Relaxed structures: Pnma PdGe(111) on P63/mmc Ru(10-10)

1 cell of PdGe(111) on 4 of Ru(10-10), with [01-1] along [2-42-3]; the film is strained by +2.5% and −4.7% in the plane and +1.3% along its normal. The learned potential PET-MAD placed the film on the substrate, for up to three pairs of terminations. DFT then relaxed up to 6 Å on each side of the interface, with the rest of the substrate held and the rest of the film rigid, and the same atoms of each slab alone.

The interface (20 Ge, 20 Pd and 40 Ru atoms), relaxed in r2SCAN+rVV10:
80
Lattice="5.3983 4.2669 0 -5.3983 4.2669 0 0 0 38.4" pbc="T T F"
Ru -2.698 3.196 7.161
Ru 0.001 3.196 7.161
Ru 2.7 3.196 7.161
Ru 0.001 7.463 7.161
Ru -4.047 5.33 7.822
Ru -1.348 5.33 7.822
Ru 1.352 5.33 7.822
Ru 4.051 5.33 7.822
Ru -1.35 3.199 9.346
Ru 1.349 3.199 9.346
Ru -1.35 7.466 9.346
Ru 1.349 7.466 9.346
Ru 0 1.065 10.116
Ru -2.699 5.332 10.116
Ru 0 5.332 10.116
Ru 2.699 5.332 10.116
Ru -2.7 3.2 11.7
Ru -0.001 3.2 11.7
Ru 2.698 3.2 11.7
Ru -0.001 7.466 11.7
Ru -1.35 1.07 12.468
Ru 1.349 1.067 12.464
Ru -1.352 5.327 12.47
Ru 1.347 5.328 12.475
Ru -4.04 3.204 14.034
Ru 4.033 3.195 14.027
Ru -1.352 3.196 14.07
Ru 1.339 3.184 14.056
Ru -0.009 1.061 14.795
Ru -2.698 5.338 14.817
Ru 0.002 5.334 14.801
Ru 2.686 5.336 14.794
Ru -2.694 3.187 16.316
Ru 2.696 3.182 16.324
Ru -0.012 7.484 16.274
Ru -0.003 3.203 16.35
Ru 1.333 1.053 17.122
Ru 1.354 5.324 17.109
Ru 4.034 5.301 17.1
Ru -1.343 5.355 17.125
Ge 0.292 6.973 18.63
Ge 2.572 4.029 18.85
Ge -0.019 1.813 19.049
Pd -2.53 2.516 19.057
Ge -2.67 4.977 19.151
Pd -0.046 4.238 19.323
Pd -1.469 6.78 20.38
Pd -4.481 4.069 20.669
Ge 2.575 6.463 21.451
Pd -0.321 2.36 21.557
Ge -0.497 4.871 21.744
Pd 1.923 4.071 21.922
Ge -3.25 5.82 21.921
Ge 4.399 4.217 22.24
Pd 0.734 6.609 23.091
Pd -2.288 3.895 23.333
Ge -0.609 2.058 24.12
Pd 1.862 2.23 24.363
Ge 1.679 4.72 24.472
Ge -1.049 5.639 24.622
Pd 4.168 3.865 24.732
Ge -4.159 4.036 24.974
Pd -2.466 2.182 25.763
Pd -0.11 3.758 26.078
Ge 1.55 1.924 26.884
Pd -1.372 6.375 27.092
Ge 3.859 4.608 27.262
Ge 1.102 5.532 27.335
Pd -4.464 3.753 27.452
Ge -1.974 3.894 27.679
Pd -0.307 2.055 28.547
Pd 2.004 3.674 28.712
Ge -1.638 6.051 29.604
Pd 0.852 6.137 29.751
Ge -4.724 4.368 29.969
Pd -2.281 3.627 30.084
Ge 3.219 5.42 30.204
Ge 0.182 3.845 30.581
Pd 1.738 1.989 30.945
Pd 4.225 3.527 31.277

The strained slab of Pnma PdGe(111) alone (20 Ge and 20 Pd atoms), relaxed in r2SCAN+rVV10:
40
Lattice="5.3983 4.2669 0 -5.3983 4.2669 0 0 0 25.6" pbc="T T F"
Ge 0.583 6.534 6.491
Ge -2.754 5.04 6.726
Ge 0.07 1.774 6.877
Pd -2.358 2.541 6.895
Pd -0.149 4.236 7.163
Ge 2.383 4.325 7.179
Pd -1.457 6.775 8.037
Pd -4.513 4.036 8.404
Ge 2.564 6.453 9.234
Pd -0.342 2.382 9.441
Ge -0.521 4.896 9.51
Ge -3.271 5.817 9.61
Pd 1.933 4.038 9.794
Ge 4.402 4.202 9.988
Pd 0.686 6.634 10.859
Pd -2.341 3.94 11.103
Ge -0.657 2.077 11.909
Pd 1.815 2.248 12.152
Ge 1.632 4.739 12.26
Ge -1.097 5.658 12.411
Pd 4.12 3.884 12.52
Ge -4.206 4.054 12.762
Pd -2.513 2.201 13.551
Pd -0.158 3.777 13.867
Ge 1.502 1.943 14.673
Pd -1.42 6.393 14.881
Ge 3.811 4.627 15.051
Ge 1.055 5.551 15.123
Pd -4.511 3.772 15.241
Ge -2.021 3.913 15.468
Pd -0.355 2.074 16.336
Pd 1.957 3.693 16.5
Ge -1.686 6.069 17.392
Pd 0.804 6.156 17.539
Ge -4.771 4.387 17.758
Pd -2.329 3.645 17.872
Ge 3.172 5.438 17.993
Ge 0.134 3.864 18.37
Pd 1.69 2.008 18.733
Pd 4.178 3.545 19.066

The interface (20 Ge, 20 Pd and 40 Ru atoms), relaxed in r2SCAN+rVV10:
80
Lattice="5.3983 4.2669 0 -5.3983 4.2669 0 0 0 38.4" pbc="T T F"
Ru -2.698 3.196 7.234
Ru 0.001 3.196 7.234
Ru 2.7 3.196 7.234
Ru 0.001 7.463 7.234
Ru -4.047 5.33 7.896
Ru -1.348 5.33 7.896
Ru 1.352 5.33 7.896
Ru 4.051 5.33 7.896
Ru -1.35 3.199 9.419
Ru 1.349 3.199 9.419
Ru -1.35 7.466 9.419
Ru 1.349 7.466 9.419
Ru 0 1.065 10.189
Ru -2.699 5.332 10.189
Ru 0 5.332 10.189
Ru 2.699 5.332 10.189
Ru -2.7 3.2 11.774
Ru -0.001 3.2 11.774
Ru 2.698 3.2 11.774
Ru -0.001 7.466 11.774
Ru -1.352 1.073 12.546
Ru 1.347 1.071 12.545
Ru 1.354 5.335 12.539
Ru -1.345 5.336 12.551
Ru -1.34 3.204 14.129
Ru 1.358 3.21 14.118
Ru 4.054 3.213 14.124
Ru 1.343 7.471 14.107
Ru -2.697 5.346 14.847
Ru -0.002 1.073 14.896
Ru 0.01 5.343 14.889
Ru 2.695 5.337 14.871
Ru -2.697 3.199 16.369
Ru -0.012 3.225 16.41
Ru 2.654 3.213 16.398
Ru 0.01 7.489 16.392
Ru -4.031 5.286 17.127
Ru -1.348 5.413 17.12
Ru 4.043 5.313 17.201
Ru 1.345 5.383 17.247
Pd -1.5 3.32 18.72
Ge 2.502 4.107 19.003
Ge 0.2 1.584 19.167
Ge -0.074 5.223 19.363
Pd -0.504 7.672 19.408
Pd -2.688 5.904 19.471
Ge -3.523 3.441 19.952
Pd -1.735 1.578 20.801
Pd 0.683 3.299 20.96
Ge -3.039 5.644 21.874
Pd -0.546 5.795 21.982
Ge 4.677 3.994 22.075
Ge 1.923 4.936 22.335
Pd -3.658 3.18 22.483
Ge -1.169 3.337 22.624
Pd 0.492 1.503 23.451
Pd 2.895 3.053 23.766
Ge -0.821 5.482 24.546
Pd 1.651 5.654 24.789
Ge -3.931 3.877 24.897
Ge 4.137 4.796 25.048
Pd -1.442 3.022 25.157
Ge 1.028 3.193 25.399
Pd -2.677 5.606 26.188
Pd -0.319 7.189 26.471
Ge 1.343 5.332 27.291
Pd 3.816 5.515 27.481
Ge -1.752 3.738 27.675
Ge -4.507 4.68 27.786
Pd 0.721 2.894 27.915
Ge 3.211 3.057 28.113
Pd -0.521 5.502 28.873
Pd 1.822 7.082 29.152
Ge 3.525 5.138 30.003
Pd 0.573 0.97 30.223
Pd 2.817 2.68 30.471
Ge 0.154 3.388 30.545
Ge -2.265 4.447 30.596
Ge -0.116 7.156 30.929
Pd 1.443 5.264 31.217

The strained slab of Pnma PdGe(111) alone (20 Ge and 20 Pd atoms), relaxed in r2SCAN+rVV10:
40
Lattice="5.3983 4.2669 0 -5.3983 4.2669 0 0 0 25.6" pbc="T T F"
Pd -1.205 3.449 6.512
Ge 0.348 1.539 6.807
Ge 2.468 4.252 7.191
Ge 0.014 5.364 7.247
Pd -2.581 6.022 7.317
Pd -0.382 7.774 7.563
Ge -3.302 3.558 7.704
Pd -1.62 1.66 8.592
Pd 0.734 3.221 8.867
Ge -3.002 5.676 9.676
Pd -0.511 5.844 9.859
Ge 4.726 4.07 9.989
Ge 1.946 5 10.095
Pd -3.606 3.227 10.266
Ge -1.137 3.407 10.467
Pd 0.53 1.554 11.314
Pd 2.9 3.128 11.572
Ge -0.816 5.538 12.37
Pd 1.655 5.71 12.613
Ge -3.926 3.933 12.721
Ge 4.142 4.852 12.872
Pd -1.437 3.078 12.981
Ge 1.033 3.249 13.223
Pd -2.672 5.662 14.012
Pd -0.315 7.245 14.295
Ge 1.348 5.388 15.115
Pd -1.578 1.304 15.305
Ge -1.748 3.794 15.499
Ge -4.502 4.736 15.61
Pd 0.726 2.949 15.739
Ge 3.215 3.113 15.937
Pd -0.516 5.557 16.697
Pd -3.572 2.87 16.976
Ge 3.53 5.194 17.827
Pd 0.578 1.026 18.047
Pd 2.822 2.736 18.296
Ge 0.158 3.444 18.369
Ge -2.26 4.502 18.42
Ge -0.111 7.212 18.753
Pd 1.447 5.319 19.041

The interface (20 Ge, 20 Pd and 40 Ru atoms), relaxed in r2SCAN+rVV10:
80
Lattice="5.3983 4.2669 0 -5.3983 4.2669 0 0 0 38.4" pbc="T T F"
Ru -2.698 3.196 7.287
Ru 0.001 3.196 7.287
Ru 2.7 3.196 7.287
Ru 0.001 7.463 7.287
Ru -4.047 5.33 7.948
Ru -1.348 5.33 7.948
Ru 1.352 5.33 7.948
Ru 4.051 5.33 7.948
Ru -1.35 3.199 9.472
Ru 1.349 3.199 9.472
Ru -1.35 7.466 9.472
Ru 1.349 7.466 9.472
Ru 0 1.065 10.242
Ru -2.699 5.332 10.242
Ru 0 5.332 10.242
Ru 2.699 5.332 10.242
Ru -2.7 3.2 11.826
Ru -0.001 3.2 11.826
Ru 2.698 3.2 11.826
Ru -0.001 7.466 11.826
Ru -4.045 5.327 12.586
Ru -1.357 5.338 12.596
Ru 1.353 5.335 12.588
Ru 4.049 5.325 12.598
Ru -4.034 3.195 14.174
Ru -1.362 3.191 14.158
Ru 1.365 3.188 14.158
Ru 4.038 3.203 14.194
Ru 0.013 1.048 14.921
Ru -0.003 5.346 14.913
Ru -2.692 5.336 14.96
Ru 2.7 5.332 14.96
Ru 0.011 3.185 16.303
Ru -2.717 3.189 16.469
Ru 2.708 3.2 16.513
Ru 0.01 7.485 16.489
Ru -1.316 1.129 17.23
Ru -1.32 5.244 17.2
Ru 1.318 5.324 17.158
Ru -4.045 5.301 17.283
Pd 0.241 3.136 18.797
Ge -1.151 6.962 18.913
Pd 1.329 7.259 19.144
Pd 2.631 4.42 19.201
Ge 1.159 1.123 19.815
Ge -1.702 2.178 19.847
Pd -1.84 4.649 20.001
Ge 0.592 5.002 20.391
Pd 2.408 2.738 21.276
Pd 4.703 4.453 21.277
Ge 0.978 6.959 22.035
Pd -1.924 2.717 22.386
Ge -2.029 5.179 22.547
Ge 0.54 1.859 22.668
Pd 0.416 4.375 22.847
Ge 2.893 4.54 23.016
Pd -0.821 6.969 23.801
Pd -3.857 4.271 24.123
Ge -2.162 2.417 24.911
Pd 0.309 2.589 25.154
Ge 0.126 5.079 25.263
Ge -2.603 5.998 25.413
Pd 2.615 4.224 25.523
Ge 5.085 4.395 25.765
Pd 1.37 6.811 26.538
Pd -1.667 4.113 26.82
Ge 0.005 2.292 27.685
Pd 2.47 2.469 27.836
Ge 2.27 4.948 28.077
Pd 4.766 4.098 28.226
Ge -0.45 5.858 28.166
Ge -3.541 4.302 28.449
Pd -1.86 2.44 29.258
Pd 0.485 3.974 29.652
Ge 2.049 2.137 30.426
Pd -0.847 6.519 30.509
Pd -4.004 3.919 30.781
Ge 4.375 4.725 30.814
Ge 1.778 5.69 30.984
Ge -1.561 4.22 31.145

The strained slab of Pnma PdGe(111) alone (20 Ge and 20 Pd atoms), relaxed in r2SCAN+rVV10:
40
Lattice="5.3983 4.2669 0 -5.3983 4.2669 0 0 0 25.6" pbc="T T F"
Pd 0.319 2.973 6.58
Pd 2.754 4.446 6.87
Ge -1.053 6.864 7.205
Ge 1.29 1.026 7.577
Pd 1.413 7.1 7.749
Ge -1.553 2.084 7.797
Pd -1.744 4.562 8.045
Ge 0.748 4.708 8.218
Pd 2.495 2.749 9.068
Pd 4.801 4.391 9.234
Ge 1.062 6.829 10.146
Pd -1.846 2.676 10.33
Ge 0.635 1.835 10.547
Ge -1.986 5.173 10.469
Pd 0.474 4.333 10.709
Ge 2.954 4.504 10.924
Pd -0.782 6.942 11.77
Pd -3.811 4.243 12.046
Ge -2.117 2.389 12.834
Pd 0.354 2.561 13.077
Ge 0.171 5.052 13.185
Ge -2.558 5.971 13.336
Pd 2.66 4.196 13.445
Ge 5.13 4.367 13.687
Pd 1.415 6.783 14.461
Pd -1.622 4.085 14.743
Ge 0.05 2.264 15.607
Pd 2.516 2.442 15.759
Ge 2.315 4.92 16
Pd 4.811 4.07 16.149
Ge -0.405 5.83 16.088
Ge -3.496 4.274 16.372
Pd -1.815 2.412 17.18
Pd 0.53 3.946 17.574
Ge 2.095 2.11 18.349
Pd -0.801 6.491 18.432
Pd -3.959 3.892 18.704
Ge 4.42 4.697 18.736
Ge 1.823 5.662 18.906
Ge -1.516 4.193 19.067
